Relaxed structures: HgI2 on ZrSe3

In the stack, the two sheets are strained by up to about 3% to share a cell.

The stack (Hg10I20Se54Zr18), relaxed in r2SCAN+rVV10:
102
Lattice="9.524 0 0 0.2213 19.6861 0 0 0 27.4357" pbc="T T F"
Se 8.975 0.925 7.045
Se 4.483 1.184 7.026
Se 5.825 3.11 7.042
Se 1.332 3.372 7.024
Se 2.676 5.298 7.045
Se 7.708 5.559 7.023
Se 9.049 7.486 7.045
Se 4.557 7.747 7.026
Se 5.899 9.673 7.042
Se 1.407 9.935 7.023
Se 2.75 11.86 7.045
Se 7.781 12.12 7.023
Se 9.122 14.047 7.045
Se 4.63 14.308 7.026
Se 5.972 16.234 7.042
Se 1.481 16.497 7.023
Se 2.824 18.423 7.044
Se 7.855 18.684 7.023
Zr 6.724 1.046 8.649
Zr 3.574 3.234 8.648
Zr 0.424 5.421 8.647
Zr 6.798 7.609 8.647
Zr 3.649 9.798 8.648
Zr 0.497 11.982 8.647
Zr 6.872 14.17 8.647
Zr 3.721 16.359 8.647
Zr 0.573 18.547 8.647
Se 1.963 1.047 9.632
Se 8.339 3.233 9.625
Se 5.185 5.42 9.617
Se 2.035 7.61 9.619
Se 8.406 9.794 9.629
Se 5.262 11.984 9.63
Se 2.11 14.168 9.621
Se 8.487 16.359 9.616
Se 5.327 18.544 9.624
Se 5.146 2.137 10.617
Se 1.996 4.323 10.618
Se 8.372 6.513 10.617
Se 5.223 8.701 10.617
Se 2.071 10.888 10.617
Se 8.444 13.072 10.616
Se 5.294 15.26 10.617
Se 2.145 17.451 10.619
Se 8.521 19.636 10.615
Zr 0.387 2.143 11.602
Zr 6.763 4.332 11.587
Zr 3.606 6.508 11.584
Zr 0.458 8.692 11.592
Zr 6.832 10.888 11.603
Zr 3.684 13.081 11.595
Zr 0.536 15.264 11.585
Zr 6.905 17.44 11.583
Zr 3.753 19.631 11.602
Se 1.272 0.08 13.21
Se 2.635 1.991 13.24
Se 7.646 2.266 13.182
Se 8.997 4.186 13.241
Se 4.522 4.445 13.184
Se 5.837 6.39 13.195
Se 1.365 6.629 13.197
Se 2.704 8.559 13.205
Se 7.734 8.831 13.233
Se 9.092 10.746 13.195
Se 4.565 11.015 13.179
Se 1.438 13.208 13.209
Se 2.772 15.141 13.201
Se 7.813 15.365 13.16
Se 9.131 17.305 13.224
Se 4.666 17.579 13.235
Se 6.017 19.5 13.173
Se 5.923 12.929 13.257
I 5.058 0.186 16.842
I 8.923 2.127 16.829
I 3.194 4.118 16.827
I 7.061 6.067 16.822
I 1.332 8.056 16.841
I 5.192 9.994 16.818
I 9.004 12.001 16.826
I 3.337 13.936 16.828
I 7.137 15.934 16.835
I 1.478 17.876 16.81
Hg 0.313 0.162 18.624
Hg 4.132 2.145 18.638
Hg 7.972 4.111 18.628
Hg 2.276 6.071 18.634
Hg 6.113 8.047 18.63
Hg 0.413 10.02 18.632
Hg 4.252 11.976 18.627
Hg 8.079 13.952 18.633
Hg 2.388 15.926 18.625
Hg 6.22 17.89 18.64
I 2.221 1.152 20.46
I 6.059 3.124 20.452
I 0.364 5.089 20.46
I 4.197 7.059 20.452
I 8.028 9.028 20.459
I 2.338 10.997 20.453
I 6.166 12.964 20.456
I 0.478 14.936 20.452
I 4.303 16.901 20.459
I 8.144 18.873 20.455
